Relaxed structures: Cmcm HfTe5(010) on Cmcm ZrTe5(010)

2 cells of HfTe5(010) on 2 of ZrTe5(010), with [100] along [100]; the film is strained by +0.5% and −0.2% in the plane and −0.1% along its normal. The learned potential PET-MAD placed the film on the substrate, for up to three pairs of terminations. DFT then relaxed up to 6 Å on each side of the interface, with the rest of the substrate held and the rest of the film rigid, and the same atoms of each slab alone.

The interface (8 Hf, 80 Te and 8 Zr atoms), relaxed in r2SCAN+rVV10:
96
Lattice="8.0318 0 0 0 13.6843 0 0 0 40.32" pbc="T T F"
Te 2.003 2.036 6.53
Te 6.019 2.036 6.53
Te 2 4.793 6.521
Te 6.016 4.793 6.521
Te 4.014 10.272 7.927
Te 8.03 10.272 7.927
Zr 4.009 3.423 8.219
Zr 8.025 3.423 8.219
Te 2.003 7.713 8.615
Te 6.019 7.713 8.615
Te 2.001 12.814 8.618
Te 6.017 12.814 8.618
Te 4.013 0.89 9.796
Te 8.029 0.89 9.796
Te 4.011 5.956 9.791
Te 8.026 5.956 9.791
Zr 2.009 10.264 10.157
Zr 6.025 10.264 10.157
Te 2.003 3.431 10.444
Te 6.019 3.431 10.444
Te 0 8.884 11.847
Te 4.016 8.884 11.847
Te 0 11.642 11.847
Te 4.016 11.642 11.847
Te 0 2.042 13.901
Te 4.016 2.042 13.901
Te 0 4.8 13.901
Te 4.016 4.8 13.901
Te 2.007 10.268 15.292
Te 6.023 10.268 15.292
Zr 2.007 3.424 15.587
Zr 6.023 3.424 15.588
Te -0.001 7.734 15.96
Te 4.015 7.734 15.959
Te 4.016 12.809 15.97
Te 8.031 12.809 15.97
Te 2.007 0.892 17.145
Te 6.023 0.892 17.145
Te 2.007 5.965 17.133
Te 6.023 5.965 17.133
Zr 4.014 10.268 17.515
Zr 8.03 10.268 17.515
Te 4.014 3.425 17.809
Te 8.03 3.425 17.809
Te 2.007 8.89 19.205
Te 6.023 8.89 19.205
Te 2.007 11.641 19.208
Te 6.023 11.641 19.208
Te 1.991 2.083 21.247
Te 6.007 2.083 21.247
Te 1.99 4.837 21.246
Te 6.006 4.837 21.246
Te 3.998 10.295 22.643
Te 8.014 10.295 22.643
Hf 3.998 3.46 22.913
Hf 8.014 3.46 22.913
Te 1.989 7.773 23.303
Te 6.005 7.773 23.303
Te 1.988 12.831 23.297
Te 6.004 12.83 23.297
Te 3.996 0.934 24.453
Te 8.012 0.934 24.453
Te 3.997 5.986 24.458
Te 8.012 5.986 24.457
Hf 1.989 10.302 24.842
Hf 6.005 10.302 24.842
Te 1.99 3.453 25.118
Te 6.006 3.453 25.118
Te 4.002 8.931 26.519
Te 8.018 8.931 26.519
Te 3.993 11.681 26.509
Te 8.009 11.681 26.509
Te 3.996 2.087 28.646
Te 8.012 2.087 28.646
Te 3.999 4.835 28.65
Te 8.015 4.835 28.65
Te 1.985 10.313 29.992
Te 6.001 10.313 29.992
Hf 1.992 3.459 30.326
Hf 6.008 3.459 30.326
Te 3.995 7.763 30.642
Te 8.011 7.763 30.642
Te 3.99 12.84 30.639
Te 8.006 12.84 30.639
Te 1.984 0.903 31.832
Te 5.999 0.903 31.832
Te 1.98 6.013 31.834
Te 5.996 6.013 31.834
Hf 3.992 10.303 32.183
Hf 8.008 10.303 32.183
Te 3.997 3.47 32.526
Te 8.013 3.47 32.526
Te 1.987 8.919 33.859
Te 6.003 8.919 33.859
Te 1.982 11.673 33.864
Te 5.997 11.673 33.864

The strained slab of Cmcm HfTe5(010) alone (8 Hf and 40 Te atoms), relaxed in r2SCAN+rVV10:
48
Lattice="8.0318 0 0 0 13.6843 0 0 0 25.6" pbc="T T F"
Te 1.982 2.083 6.488
Te 5.997 2.083 6.488
Te 1.981 4.834 6.485
Te 5.996 4.834 6.485
Te 3.994 10.299 7.864
Te 8.01 10.299 7.864
Hf 3.989 3.46 8.152
Hf 8.005 3.46 8.152
Te 1.984 7.776 8.537
Te 6 7.776 8.537
Te 1.984 12.832 8.537
Te 5.999 12.832 8.537
Te 3.99 0.935 9.698
Te 8.006 0.935 9.698
Te 3.991 5.988 9.695
Te 8.006 5.988 9.694
Hf 1.987 10.303 10.069
Hf 6.003 10.303 10.069
Te 1.982 3.457 10.358
Te 5.998 3.457 10.358
Te 4.001 8.93 11.739
Te 8.017 8.93 11.739
Te 3.992 11.679 11.729
Te 8.008 11.679 11.729
Te 3.994 2.086 13.866
Te 8.01 2.086 13.866
Te 3.998 4.833 13.87
Te 8.014 4.833 13.87
Te 1.984 10.312 15.212
Te 6 10.312 15.212
Hf 1.991 3.458 15.546
Hf 6.006 3.458 15.546
Te 3.993 7.762 15.862
Te 8.009 7.762 15.862
Te 3.989 12.838 15.859
Te 8.005 12.838 15.859
Te 1.982 0.901 17.052
Te 5.998 0.901 17.052
Te 1.979 6.012 17.054
Te 5.995 6.012 17.054
Hf 3.991 10.302 17.402
Hf 8.007 10.302 17.402
Te 3.996 3.468 17.745
Te 8.012 3.468 17.745
Te 1.985 8.918 19.079
Te 6.001 8.918 19.079
Te 1.98 11.672 19.084
Te 5.996 11.672 19.084
